Relaxed surfaces of CrTa17N9 (P1)

Miller indices refer to the conventional cell with roughly a = 9.1 Å, b = 9.1 Å, c = 4.9 Å, alpha = 90.0°, beta = 90.0°, gamma = 120.0°. A slab's termination, or an adsorbate's site, needn't be the most stable one. Unless it was free, the lattice is the bulk crystal's, which may come from another functional.

A (1-10) slab (4 Cr, 36 N and 68 Ta atoms), relaxed in r2SCAN with the first 48 atoms held:
108
Lattice="9.1316 0 0 -0.0435 9.8151 0 0 0 29.8838" pbc="T T F"
Ta 7.635 1.247 11.832
Ta 7.613 6.154 11.832
Ta 1.556 1.193 11.862
Ta 4.602 1.245 11.912
Ta 1.534 6.1 11.862
Ta 4.58 6.153 11.912
Ta 0.022 3.7 12.705
Ta 0 8.607 12.705
Ta 3.056 3.694 12.763
Ta 6.105 3.744 12.759
Ta 3.034 8.602 12.763
Ta 6.083 8.652 12.759
N 1.522 2.437 13.619
N 7.599 2.441 13.596
N 1.501 7.344 13.619
N 7.577 7.349 13.596
N 4.642 0.068 13.656
N 4.62 4.975 13.656
Ta 3.067 1.206 14.513
Ta 9.113 1.198 14.466
Cr 6.144 1.256 14.488
Ta 3.046 6.114 14.513
Ta 9.091 6.105 14.466
Cr 6.122 6.163 14.488
Ta 7.569 3.634 15.371
Ta 1.477 3.697 15.374
Ta 4.565 3.726 15.386
Ta 7.547 8.542 15.371
Ta 1.456 8.605 15.374
Ta 4.543 8.634 15.386
N 9.093 0.019 16.241
N 6.126 0.054 16.239
N 3.023 2.484 16.244
N 9.071 4.926 16.241
N 6.105 4.961 16.239
N 3.002 7.391 16.244
Ta 1.506 1.254 17.136
Ta 4.61 1.301 17.103
Ta 7.612 1.282 17.129
Ta 1.484 6.162 17.136
Ta 4.588 6.208 17.103
Ta 7.59 6.19 17.129
Ta 6.107 3.673 18.017
Ta 0.001 3.766 18.046
Ta 3.041 3.765 17.989
Ta 6.085 8.581 18.017
Ta -0.021 8.673 18.046
Ta 3.019 8.673 17.989
Ta 5.934 3.625 7.645
Ta 5.912 8.533 7.645
Ta 2.88 3.625 7.695
Ta 8.987 3.823 7.666
Ta 2.859 8.533 7.695
Ta 8.965 8.731 7.666
N 4.493 0.009 8.252
N 1.484 0.087 8.29
N 7.556 2.447 8.27
N 4.472 4.916 8.252
N 1.462 4.995 8.29
N 7.534 7.355 8.27
Ta 6.084 1.235 9.143
Ta 0.051 1.34 9.141
Ta 6.062 6.143 9.143
Ta 0.029 6.248 9.141
Ta 3.07 1.233 9.188
Ta 3.048 6.14 9.188
Ta 1.492 3.648 10.13
Ta 4.553 3.706 10.139
Ta 7.578 3.779 10.079
Ta 1.47 8.556 10.13
Ta 4.531 8.614 10.139
Ta 7.556 8.686 10.079
N 0.02 0.064 10.944
N -0.001 4.972 10.944
N 3.064 2.435 11.002
N 6.084 2.468 10.986
N 3.042 7.342 11.002
N 6.062 7.376 10.986
N 4.617 0.012 18.858
N 1.545 2.531 18.901
N 7.659 2.511 18.925
N 4.595 4.92 18.858
N 1.523 7.439 18.901
N 7.637 7.418 18.925
Ta 3.072 1.237 19.724
Ta 6.15 1.195 19.744
Ta 3.051 6.144 19.724
Ta 6.128 6.103 19.744
Ta 0.046 1.27 19.796
Ta 0.024 6.178 19.796
Ta 4.6 3.73 20.701
Ta 1.579 3.754 20.674
Ta 4.578 8.637 20.701
Ta 1.558 8.662 20.674
Ta 7.624 3.709 20.759
Ta 7.603 8.617 20.759
N 0.106 0.005 21.625
N 3.064 2.493 21.554
N 6.133 2.477 21.603
N 0.084 4.913 21.625
N 3.042 7.401 21.554
N 6.111 7.385 21.603
Ta 4.603 1.203 22.129
Ta 4.581 6.11 22.129
Cr 1.578 1.29 22.195
Ta 7.714 1.26 22.205
Cr 1.556 6.198 22.195
Ta 7.692 6.167 22.205

A (1-10) slab (4 Cr, 36 N and 68 Ta atoms), relaxed in r2SCAN with the first 48 atoms held:
108
Lattice="9.1316 0 0 -0.0435 9.8151 0 0 0 29.9324" pbc="T T F"
N 0.033 0.025 11.838
N 0.011 4.933 11.838
N 3.072 2.456 11.91
N 6.086 2.493 11.889
N 3.051 7.364 11.91
N 6.064 7.4 11.889
Ta 7.635 1.247 12.737
Ta 7.613 6.154 12.737
Ta 1.556 1.193 12.768
Ta 4.602 1.245 12.818
Ta 1.534 6.1 12.768
Ta 4.58 6.153 12.818
Ta 0.022 3.7 13.611
Ta 0 8.607 13.611
Ta 3.056 3.694 13.669
Ta 6.105 3.744 13.664
Ta 3.034 8.602 13.669
Ta 6.083 8.652 13.664
N 1.522 2.437 14.524
N 7.599 2.441 14.502
N 1.501 7.344 14.524
N 7.577 7.349 14.502
N 4.642 0.068 14.561
N 4.62 4.975 14.561
Ta 3.067 1.206 15.418
Ta 9.113 1.198 15.371
Cr 6.144 1.256 15.394
Ta 3.046 6.114 15.418
Ta 9.091 6.105 15.371
Cr 6.122 6.163 15.394
Ta 7.569 3.634 16.277
Ta 1.477 3.697 16.279
Ta 4.565 3.726 16.291
Ta 7.547 8.542 16.277
Ta 1.456 8.605 16.279
Ta 4.543 8.634 16.291
N 9.093 0.019 17.147
N 6.126 0.054 17.144
N 3.023 2.484 17.15
N 9.071 4.926 17.147
N 6.105 4.961 17.144
N 3.002 7.391 17.15
Ta 1.506 1.254 18.041
Ta 4.61 1.301 18.008
Ta 7.612 1.282 18.035
Ta 1.484 6.162 18.041
Ta 4.588 6.208 18.008
Ta 7.59 6.19 18.035
Ta 7.541 1.078 7.645
Cr 1.468 1.311 7.609
Ta 4.588 1.317 7.566
Ta 7.519 5.985 7.645
Cr 1.446 6.219 7.609
Ta 4.566 6.224 7.566
Ta 3.012 3.573 8.388
Ta 6.018 3.65 8.36
Ta 9.103 3.694 8.373
Ta 2.991 8.48 8.388
Ta 5.996 8.558 8.36
Ta 9.081 8.601 8.373
N 1.539 0.004 9.164
N 4.511 0.002 9.181
N 7.584 2.463 9.207
N 1.517 4.912 9.164
N 4.49 4.909 9.181
N 7.562 7.37 9.207
Ta 6.06 1.223 10.131
Ta 0.033 1.286 10.097
Ta 3.031 1.251 10.118
Ta 6.038 6.13 10.131
Ta 0.012 6.194 10.097
Ta 3.009 6.159 10.118
Ta 1.526 3.656 10.994
Ta 7.598 3.725 10.96
Ta 4.554 3.754 11.024
Ta 1.504 8.564 10.994
Ta 7.576 8.633 10.96
Ta 4.532 8.662 11.024
Ta -0.013 3.747 18.919
Ta 6.068 3.683 18.918
Ta 3.037 3.784 18.878
Ta 6.046 8.591 18.918
Ta -0.035 8.655 18.919
Ta 3.015 8.691 18.878
N 4.609 0.066 19.8
N 1.526 2.493 19.791
N 7.652 2.469 19.828
N 4.587 4.973 19.8
N 1.504 7.401 19.791
N 7.63 7.377 19.828
Ta 6.157 1.228 20.728
Ta 3.084 1.285 20.68
Ta 6.135 6.136 20.728
Ta 3.062 6.193 20.68
Ta 0.046 1.214 20.801
Ta 0.024 6.122 20.801
Ta 1.569 3.743 21.512
Ta 7.642 3.723 21.545
Ta 7.62 8.631 21.545
Ta 1.548 8.651 21.512
Ta 4.612 3.601 21.575
Ta 4.59 8.509 21.575
N 6.151 2.643 22.294
N 3.037 2.692 22.293
N 0.037 4.798 22.305
N 3.015 7.6 22.293
N 6.129 7.551 22.294
N 0.015 9.706 22.305

A (100) slab (4 Cr, 36 N and 68 Ta atoms), relaxed in r2SCAN with the first 48 atoms held:
108
Lattice="9.8152 0 0 -4.8672 9.1344 0 0 0 29.8818" pbc="T T F"
Ta -1.217 7.65 11.802
Ta 3.691 7.65 11.802
Ta 3.725 1.568 11.853
Ta 8.633 1.568 11.853
Ta -1.227 4.6 11.871
Ta 3.681 4.6 11.871
Ta 1.207 0.035 12.695
Ta 6.115 0.035 12.695
Ta 1.193 6.117 12.743
Ta 6.1 6.117 12.743
Ta 1.225 3.098 12.778
Ta 6.132 3.098 12.778
N 2.466 1.551 13.608
N 7.373 1.551 13.608
N -2.437 7.638 13.572
N 2.47 7.638 13.572
N 0.047 4.592 13.677
N 4.955 4.592 13.677
Ta 3.711 0.005 14.461
Ta 8.619 0.005 14.461
Ta -1.19 3.078 14.513
Ta 3.717 3.078 14.513
Ta -1.202 6.123 14.486
Ta 3.706 6.123 14.486
Ta 1.213 1.518 15.369
Ta 6.12 1.518 15.369
Cr 1.229 4.564 15.399
Cr 6.136 4.564 15.399
Ta -3.627 7.595 15.37
Ta 1.28 7.595 15.37
N 2.407 3.063 16.22
N 7.315 3.063 16.22
N 0.025 9.113 16.242
N 4.933 9.113 16.242
N 0.026 6.093 16.251
N 4.934 6.093 16.251
Ta 3.659 1.513 17.13
Ta 8.567 1.513 17.13
Ta -1.307 4.615 17.083
Ta 3.601 4.615 17.083
Ta -1.262 7.637 17.133
Ta 3.646 7.637 17.133
Ta 1.145 0.024 18.03
Ta 6.053 0.024 18.03
Ta 1.158 3.066 17.962
Ta 6.065 3.066 17.962
Ta 1.249 6.123 17.987
Ta 6.156 6.123 17.987
Ta 1.233 3.017 7.697
Ta 6.141 3.017 7.697
Ta 1.228 6.103 7.678
Ta 6.136 6.103 7.678
Cr -3.71 9.12 7.667
Cr 1.198 9.12 7.667
N -0.035 4.562 8.236
N 4.873 4.562 8.236
N -0.047 1.495 8.274
N 4.86 1.495 8.274
N -2.443 7.649 8.256
N 2.465 7.649 8.256
Ta -1.272 3.053 9.147
Ta 3.636 3.053 9.147
Ta -1.251 6.066 9.119
Ta 3.657 6.066 9.119
Ta 3.605 0.038 9.172
Ta 8.513 0.038 9.172
Ta 1.262 1.529 10.097
Ta 6.17 1.529 10.097
Ta 1.197 4.593 10.131
Ta 6.105 4.593 10.131
Ta -3.715 7.621 10.083
Ta 1.193 7.621 10.083
N 4.858 0.037 10.909
N 9.766 0.037 10.909
N 2.462 3.074 10.991
N 7.37 3.074 10.991
N -2.451 6.107 10.968
N 2.456 6.107 10.968
N 0.007 4.613 18.818
N 4.914 4.613 18.818
N 2.366 1.559 18.882
N 7.274 1.559 18.882
N -2.485 7.656 18.917
N 2.422 7.656 18.917
Ta -1.227 3.082 19.677
Ta 3.681 3.082 19.677
Ta -1.156 6.157 19.74
Ta 3.751 6.157 19.74
Ta 3.618 0.048 19.801
Ta 8.526 0.048 19.801
Ta 1.25 4.639 20.645
Ta 6.157 4.639 20.645
Ta 1.137 1.625 20.706
Ta 6.044 1.625 20.706
Ta -3.675 7.662 20.749
Ta 1.232 7.662 20.749
N 2.412 3.093 21.519
N 7.319 3.093 21.519
N 0.027 0.062 21.64
N 4.935 0.062 21.64
N -2.437 6.108 21.582
N 2.47 6.108 21.582
Ta -1.129 4.546 22.132
Ta 3.779 4.546 22.132
Ta 3.608 1.573 22.213
Ta 8.516 1.573 22.213
Ta -1.213 7.649 22.21
Ta 3.694 7.649 22.21

A (010) slab (4 Cr, 36 N and 68 Ta atoms), relaxed in r2SCAN with the first 48 atoms held:
108
Lattice="9.8152 0 0 -4.9077 9.1513 0 0 0 29.9081" pbc="T T F"
Ta 1.145 1.542 11.897
Ta 6.053 1.542 11.897
Ta 1.153 4.593 11.878
Ta 6.06 4.593 11.878
Ta -3.668 7.607 11.917
Ta 1.24 7.607 11.917
Ta -1.242 6.104 12.747
Ta 3.665 6.104 12.747
Ta 3.606 0.003 12.764
Ta 8.513 0.003 12.764
Ta -1.267 3.079 12.754
Ta 3.64 3.079 12.754
N 2.402 1.562 13.644
N 7.31 1.562 13.644
N 0.007 4.637 13.666
N 4.914 4.637 13.666
N -0.014 7.616 13.658
N 4.894 7.616 13.658
Ta 1.184 3.111 14.509
Ta 6.092 3.111 14.509
Ta -3.699 9.134 14.502
Ta 1.208 9.134 14.502
Cr 1.188 6.113 14.554
Cr 6.096 6.113 14.554
Ta 3.685 1.543 15.369
Ta 8.593 1.543 15.369
Ta -1.231 4.602 15.396
Ta 3.677 4.602 15.396
Ta -1.347 7.596 15.354
Ta 3.56 7.596 15.354
N -0.062 9.104 16.224
N 4.846 9.104 16.224
N 2.425 3.053 16.264
N 7.333 3.053 16.264
N -2.541 6.072 16.264
N 2.367 6.072 16.264
Ta 1.167 1.503 17.118
Ta 6.074 1.503 17.118
Ta -3.79 7.58 17.135
Ta 1.117 7.58 17.135
Ta 1.173 4.56 17.175
Ta 6.08 4.56 17.175
Ta -1.237 3.016 18.029
Ta 3.671 3.016 18.029
Ta -1.298 9.12 17.985
Ta 3.61 9.12 17.985
Ta -1.289 6.082 18.061
Ta 3.619 6.082 18.061
Ta -1.278 3.008 7.677
Ta 3.629 3.008 7.677
Ta -1.246 6.071 7.685
Ta 3.662 6.071 7.685
Ta 3.77 0.014 7.753
Ta 8.678 0.014 7.753
N 0.037 4.536 8.255
N 4.945 4.536 8.255
N -2.458 7.62 8.313
N 2.449 7.62 8.313
N 2.413 1.496 8.354
N 7.321 1.496 8.354
Ta 1.152 2.986 9.18
Ta 6.06 2.986 9.18
Ta 1.2 6.083 9.153
Ta 6.108 6.083 9.153
Ta -3.663 9.107 9.241
Ta 1.245 9.107 9.241
Ta -1.282 4.554 10.098
Ta 3.625 4.554 10.098
Ta 3.681 1.52 10.192
Ta 8.589 1.52 10.192
Ta -1.176 7.584 10.159
Ta 3.732 7.584 10.159
N 2.367 3.045 10.999
N 7.274 3.045 10.999
N -2.508 6.077 10.985
N 2.4 6.077 10.985
N 0.012 9.123 11.047
N 4.919 9.123 11.047
N 2.415 1.496 18.899
N 7.323 1.496 18.899
N -0.094 4.548 18.928
N 4.814 4.548 18.928
N -2.53 7.625 18.896
N 2.377 7.625 18.896
Ta 1.132 0.01 19.764
Ta 6.039 0.01 19.764
Ta 1.203 3.046 19.773
Ta 6.111 3.046 19.773
Ta 1.076 6.117 19.787
Ta 5.983 6.117 19.787
Ta 3.661 1.509 20.655
Ta 8.569 1.509 20.655
Ta -1.352 4.569 20.735
Ta 3.555 4.569 20.735
Ta -1.324 7.615 20.739
Ta 3.583 7.615 20.739
N 4.797 0.032 21.617
N 9.705 0.032 21.617
N -0.104 3.052 21.589
N 4.803 3.052 21.589
N -2.536 6.129 21.599
N 2.372 6.129 21.599
Cr 1.138 1.556 22.237
Cr 6.046 1.556 22.237
Ta 1.089 4.601 22.165
Ta 5.997 4.601 22.165
Ta -3.736 7.734 22.207
Ta 1.172 7.734 22.207

A (1-11) slab (4 Cr, 36 N and 68 Ta atoms, net moment 1.2 μB), relaxed in r2SCAN with the first 51 atoms held:
108
Lattice="9.1316 0 0 4.5272 9.3076 0 0 0 31.0524" pbc="T T F"
Ta 1.503 0.749 12.168
Ta 7.568 0.821 12.232
Ta 4.528 0.773 12.262
N 1.5 2.939 12.33
N 4.467 2.919 12.302
Ta 4.487 5.049 12.373
Ta 7.573 5.013 12.405
Cr 10.65 5.06 12.434
N 6.028 6.42 12.983
N 12.104 6.441 12.975
Ta 7.561 7.808 13.604
Ta 10.611 7.839 13.644
Ta 4.527 7.86 13.578
N 9.121 0.709 13.697
Ta 2.986 2.826 13.844
Ta 6.012 2.806 13.823
Ta 9.115 2.859 13.845
N 7.529 4.21 14.402
Ta 2.943 5.557 14.922
Ta 5.983 5.588 14.977
Ta 9.07 5.593 15.008
Ta 1.512 0.531 15.178
Ta 4.558 0.516 15.249
Ta 7.591 0.585 15.208
N 9.125 7.721 15.162
N 3.029 1.924 15.803
N 6.043 1.961 15.823
Ta 10.612 3.326 16.344
Ta 4.507 3.35 16.439
Ta 7.546 3.398 16.408
N 4.445 5.495 16.479
N 10.61 5.516 16.507
Ta 4.465 7.626 16.55
Ta 7.551 7.59 16.582
Cr 10.628 7.637 16.611
N 6.006 8.997 17.159
N 12.082 9.018 17.151
Ta 3.012 1.077 17.781
Ta 6.062 1.108 17.821
Ta 9.11 1.13 17.754
N 9.099 3.286 17.873
Ta 2.964 5.403 18.02
Ta 5.99 5.383 18
Ta 9.093 5.436 18.022
N 7.507 6.787 18.578
Ta 12.052 8.134 19.099
Ta 5.961 8.165 19.154
Ta 9.048 8.17 19.184
N 4.576 0.991 19.339
Ta 10.622 3.108 19.355
Ta 7.57 3.162 19.385
N 10.612 6.404 7.62
N 7.464 6.504 7.601
Ta 9.066 7.534 8.096
Ta 5.951 7.691 8.083
N 1.503 0.371 8.235
N 4.535 0.363 8.187
Ta 12.124 7.476 8.203
Ta 4.511 2.387 8.389
Cr 1.529 2.337 8.483
Ta 7.506 2.567 8.465
N 3.001 3.832 8.727
N 5.979 3.918 8.69
Ta 10.619 5.228 9.322
Ta 7.523 5.333 9.318
Ta 4.495 5.223 9.4
Ta 6.103 0.212 9.594
N 4.533 7.461 9.611
Ta 3.028 0.187 9.686
Ta 9.12 0.315 9.69
N 7.566 1.653 10.301
Ta 2.978 2.953 10.772
Ta 6.016 3.009 10.816
Ta 9.082 3.076 10.829
N 9.126 5.167 10.917
Ta 6.047 7.261 11.008
Ta 12.136 7.307 11.038
Ta 9.115 7.238 11.052
N 7.579 8.647 11.644
N 10.593 8.703 11.629
Ta 4.527 3.098 19.426
N 3.005 4.503 20.007
N 6.011 4.538 20.005
Ta 10.571 5.914 20.521
Ta 4.484 5.937 20.634
Ta 7.55 5.964 20.569
Ta 9.04 0.86 20.725
N 4.429 8.061 20.664
N 10.581 8.113 20.672
Ta 3.03 0.877 20.773
Cr 6.055 0.915 20.79
N 1.444 2.258 21.294
N 7.519 2.255 21.293
Ta 9.064 3.7 21.934
Ta 2.932 3.7 22.007
Ta 6.08 3.706 21.995
N 9.064 5.831 22.093
Ta 6.01 7.993 22.198
Ta 9.021 8.02 22.185
Ta 12.052 7.976 22.186
N 2.994 0.05 22.904
Ta 7.497 1.287 23.125
Ta 1.391 1.403 23.16
Ta 4.489 1.563 23.188
Ta 7.329 5.785 23.332
Ta 10.746 5.811 23.336
N 4.503 3.55 23.384
Ta 4.498 5.611 23.5

A (-111) slab (4 Cr, 36 N and 68 Ta atoms, net moment 2.7 μB), relaxed in r2SCAN with the first 50 atoms held:
108
Lattice="9.1316 0 0 -4.5609 9.3289 0 0 0 31.4947" pbc="T T F"
N -0.044 3.827 12.262
Ta 1.478 2.421 12.762
Ta 4.525 2.351 12.78
Ta 7.558 2.419 12.824
N 1.445 0.273 12.891
N 7.521 0.29 12.906
Ta -3.161 7.446 13.034
Ta 2.931 7.481 12.982
Ta -0.073 7.42 13.052
N 4.433 6.06 13.619
N 1.467 6.044 13.65
Ta 2.952 4.638 14.223
Ta 5.978 4.648 14.196
N 2.995 2.482 14.288
N 6.009 2.481 14.33
Ta -0.05 4.651 14.253
Ta 2.979 0.335 14.41
Ta -0.055 0.381 14.445
Ta 6.028 0.312 14.455
N -0.018 8.23 15.026
Ta -1.592 6.9 15.541
Cr 1.484 6.895 15.595
Ta 4.453 6.945 15.558
N -1.636 4.755 15.711
Ta 4.473 2.548 15.847
Ta 1.447 2.622 15.784
Ta 7.513 2.597 15.877
N -0.066 1.235 16.429
Ta -0.058 9.088 16.947
Ta -3.104 9.158 16.929
Ta 2.975 9.155 16.991
Ta 2.909 4.889 17.149
N -3.137 7.009 17.058
N 2.939 7.026 17.073
Ta -0.095 4.828 17.219
Ta 5.949 4.854 17.201
N 1.445 3.451 17.817
N 4.412 3.468 17.786
Ta 2.93 2.046 18.39
Ta -0.072 2.059 18.42
Ta 5.956 2.056 18.363
N -1.587 9.219 18.455
N 1.426 9.217 18.497
Ta 1.445 7.049 18.622
Ta -1.604 7.071 18.577
Ta 4.494 7.118 18.612
N -0.04 5.637 19.193
Ta -1.614 4.308 19.708
Ta 4.431 4.352 19.725
Cr 1.463 4.303 19.762
Ta 4.437 7.896 7.589
Ta 1.508 7.705 7.666
Ta -1.592 7.824 7.845
N -0.072 6.248 7.966
Ta 4.564 5.338 8.611
Ta 1.417 4.93 8.729
N 1.51 2.84 8.766
N 7.517 2.858 8.757
Ta -1.563 4.93 8.759
Ta 4.508 0.583 8.923
Ta 1.457 0.79 8.883
Ta 7.48 0.821 8.852
N 4.445 8.694 9.486
N 1.479 8.651 9.557
N 3.027 5.061 10.087
Ta -0.063 7.211 10.108
Ta 2.954 7.237 10.077
Ta -3.149 7.292 10.06
Ta 3.025 2.918 10.202
Ta -0.057 2.998 10.247
N 6.011 5.07 10.169
Ta 6.013 2.901 10.255
N 4.571 1.469 10.87
Ta -0.088 0.239 11.387
Ta 3.001 0.158 11.379
Cr 6.1 0.173 11.428
Ta 1.485 5.189 11.618
N -1.62 7.346 11.558
Ta -1.613 5.178 11.713
Ta 4.492 5.155 11.665
Ta 1.421 0.022 19.935
N 7.479 2.158 19.87
Ta 7.493 0.002 20.032
Ta -0.107 9.26 20.029
N 4.473 7.98 20.55
Ta -0.095 6.492 21.129
N 2.915 4.431 21.231
N 5.961 4.419 21.211
Ta 2.969 6.543 21.156
Ta -3.161 6.582 21.157
Ta 5.918 2.223 21.341
Ta 2.865 2.278 21.285
Ta -0.168 2.248 21.407
N 4.389 0.837 21.935
N 1.415 0.867 21.923
Ta 4.455 8.875 22.486
Ta -1.613 4.611 22.626
N 1.443 6.636 22.589
N -1.643 6.675 22.616
Ta -1.685 8.713 22.553
Ta 1.438 8.71 22.576
Ta 1.39 4.565 22.659
Ta 4.482 4.249 22.755
N -0.16 3.314 23.447
Ta 7.408 1.791 23.725
Ta 4.412 1.763 23.758
Cr 1.55 1.859 23.798
N 2.993 9.178 23.802
